Relaxed structures from a DFT study of B on Si's site next to C on Si's site in Si3N4 (P63/m)

They can include metastable forms, forms that only their symmetry keeps from distorting, and reference structures, such as a clean host or a free molecule. Many lattices were held, and may come from another functional. Learned potentials proposed many of the starting structures, and made any amorphous part.

A supercell with the defect (1 B, 1 C, 96 N and 70 Si atoms, charge +1, net moment 2 μB), relaxed in HSE06:
168
Lattice="0 -13.173 0 11.4082 -6.5865 0 -3.8027 6.5865 11.6245" pbc="T T T"
Si 11.158 -17.041 0.726
N 8.665 -15.353 0.73
B 5.583 -14.578 0.726
Si 10.038 -14.304 0.737
N 5.241 -13.062 0.724
N 8.992 -11.191 0.733
N 1.35 -11.122 0.725
Si 7.395 -10.507 0.726
N 0.005 -8.754 0.734
N 4.824 -8.791 0.726
N 7.605 -8.789 0.717
Si 1.608 -8.116 0.733
Si 9.18 -8.092 0.718
Si 6.22 -7.755 0.716
N 1.433 -6.382 0.729
N 9.002 -6.37 0.723
N 5.185 -4.733 0.719
Si 3.645 -4.014 0.724
N 4.25 -2.312 0.727
N 1.064 -1.993 0.721
C 1.806 -0.838 0.722
N 2.164 -13.434 1.939
N 6.247 -15.053 2.073
Si 5.203 -12.07 2.142
Si 2.191 -11.623 2.127
N 0.02 -4.36 2.141
N 10.379 -17.575 2.178
Si 7.801 -15.816 2.155
N 10.022 -13.361 2.198
Si 9.824 -11.641 2.185
N 3.802 -11.028 2.155
N 6.589 -11.014 2.175
Si 4.02 -9.295 2.184
N 2.437 -8.573 2.192
N 10.041 -8.532 2.164
N 6.205 -6.814 2.181
Si 1.386 -5.431 2.175
Si 8.975 -5.418 2.178
Si 6.034 -5.092 2.187
N 2.784 -4.387 2.159
N 7.598 -4.372 2.178
Si 0.201 -2.654 2.19
Si 5.407 -14.674 3.542
N 3.791 -2.174 3.474
Si 2.378 -1.178 3.522
N 8.615 -15.333 3.621
N 5.183 -12.965 3.618
N 1.369 -11.233 3.596
N 8.993 -11.201 3.642
Si -0.216 -10.498 3.628
Si 7.396 -10.509 3.63
N 0.004 -8.783 3.648
N 4.821 -8.785 3.639
N 7.61 -8.792 3.624
Si 1.598 -8.108 3.644
Si 9.192 -8.099 3.63
Si 6.223 -7.759 3.635
N 1.422 -6.374 3.627
N 9.011 -6.374 3.631
N 5.178 -4.614 3.624
Si 3.6 -3.902 3.614
N 1.003 -2.189 3.624
Si 10.028 -14.325 3.651
N 6.21 -1.97 5.03
N 2.387 -0.222 4.988
Si 5.179 -12.017 5.071
Si 2.21 -11.664 5.054
N 3.795 -10.98 5.076
N 6.592 -11.009 5.084
Si 4.006 -9.264 5.099
N 2.42 -8.557 5.108
N -1.401 -6.799 5.121
N 6.19 -6.799 5.084
Si 1.389 -5.43 5.087
Si 8.985 -5.426 5.088
Si -1.59 -5.076 5.102
Si 6.014 -5.07 5.085
N 0.001 -4.396 5.079
N 2.787 -4.393 5.067
N 7.603 -4.386 5.087
Si 0.198 -2.682 5.089
Si 7.806 -2.665 5.067
N -1.378 -1.966 5.081
N -1.018 2.181 5.086
N 8.611 -15.338 6.534
N 5.204 -12.966 6.524
N 1.371 -11.223 6.514
Si -0.208 -10.5 6.541
Si 7.396 -10.506 6.541
N 7.603 -8.786 6.536
Si 9.192 -8.103 6.54
Si 6.217 -7.747 6.543
N 1.416 -6.376 6.544
N 9.022 -6.374 6.544
N 5.178 -4.619 6.538
Si 3.594 -3.913 6.531
N 1.016 -2.174 6.525
N 3.8 -2.196 6.485
Si 5.391 -1.516 6.498
Si 2.42 -1.156 6.483
N 8.982 -11.22 6.561
N -0.001 -8.782 6.592
N 4.807 -8.76 6.555
Si 1.592 -8.104 6.575
Si -1.384 -7.744 6.586
Si 5.18 -12.017 7.982
N 3.798 -10.977 7.989
N 6.589 -11.002 7.995
Si 4.001 -9.257 8.016
N 2.406 -8.561 8.048
N 6.198 -6.795 7.996
Si 1.38 -5.43 8.001
Si -1.59 -5.077 8.019
Si 6.013 -5.072 7.993
N -0.004 -4.392 7.993
N 2.789 -4.414 7.988
N 7.605 -4.393 8.002
Si 0.209 -2.676 7.984
Si 7.799 -2.678 7.971
N -1.375 -1.967 7.992
N 6.222 -1.964 7.967
N 2.39 -0.216 7.954
Si -2.416 1.16 7.998
Si 2.211 1.513 7.972
N -1.016 2.196 8.006
N -1.412 -6.808 8.082
Si 3.593 -3.92 9.446
N 1.023 -2.197 9.439
N 3.808 -2.204 9.426
Si -2.206 -1.52 9.45
Si 5.39 -1.512 9.425
Si 2.423 -1.17 9.415
N 5.206 0.211 9.439
N 1.374 1.967 9.437
N -2.803 4.401 9.439
Si 7.389 -10.5 9.451
N 4.811 -8.751 9.464
N 7.609 -8.784 9.45
Si 1.604 -8.088 9.534
Si -1.426 -7.765 9.548
Si 6.223 -7.74 9.454
N 1.385 -6.377 9.453
N -2.431 -4.645 9.477
N 5.19 -4.609 9.45
N -2.382 0.214 9.457
Si -0.202 2.684 9.458
N -0.011 -8.76 9.603
Si 5.172 -12.006 10.892
N 3.794 -10.96 10.897
N 6.576 -10.99 10.9
Si 3.997 -9.231 10.929
N 6.217 -6.773 10.902
Si 1.401 -5.482 10.931
Si 6.021 -5.053 10.905
Si -1.611 -5.036 10.946
N 0 -4.441 10.917
N 2.786 -4.425 10.9
N 7.625 -4.358 10.94
Si 0.219 -2.707 10.894
Si 7.806 -2.652 10.874
N -1.364 -1.986 10.898
N 6.237 -1.945 10.895
N 2.403 -0.228 10.874
Si -2.417 1.157 10.908
Si 2.231 1.493 10.875
N -1.018 2.201 10.914
N 2.443 -8.468 11.005
N -1.638 -6.846 11.131
